Relaxed structures: CsAuF6

In CsAuF6, every F atom was replaced by Cl or Br. Each began in the structure of CsAuF6, and the atoms and the lattice relaxed within its symmetry.

CsAuCl6 (R-3), unstable to distortion according to a learned potential, relaxed in PBEsol:
{"group": "R-3", "cell": {"a": 9.501, "c": 8.685}, "sites": [["Au", "3b", 0, 0, 0.5], ["Cl", "18f", 0.0478, 0.2192, 0.6562], ["Cs", "3a", 0, 0, 0]]}

CsAuCl6 (R-3), unstable to distortion according to a learned potential, relaxed in r2SCAN+D3(BJ)-ATM:
{"group": "R-3", "cell": {"a": 9.45, "c": 8.763}, "sites": [["Au", "3b", 0, 0, 0.5], ["Cl", "18f", 0.0493, 0.2217, 0.6551], ["Cs", "3a", 0, 0, 0]]}

CsAuBr6 (R-3), unstable to distortion according to a learned potential, relaxed in PBEsol (doubtful: two programs disagree under PBEsol):
{"group": "R-3", "cell": {"a": 9.922, "c": 8.856}, "sites": [["Au", "3b", 0, 0, 0.5], ["Br", "18f", 0.0513, 0.2263, 0.6641], ["Cs", "3a", 0, 0, 0]]}

CsAuBr6 (R-3), unstable to distortion according to a learned potential, relaxed in r2SCAN+D3(BJ)-ATM:
{"group": "R-3", "cell": {"a": 9.98, "c": 9.023}, "sites": [["Au", "3b", 0, 0, 0.5], ["Br", "18f", 0.0514, 0.2258, 0.6614], ["Cs", "3a", 0, 0, 0]]}
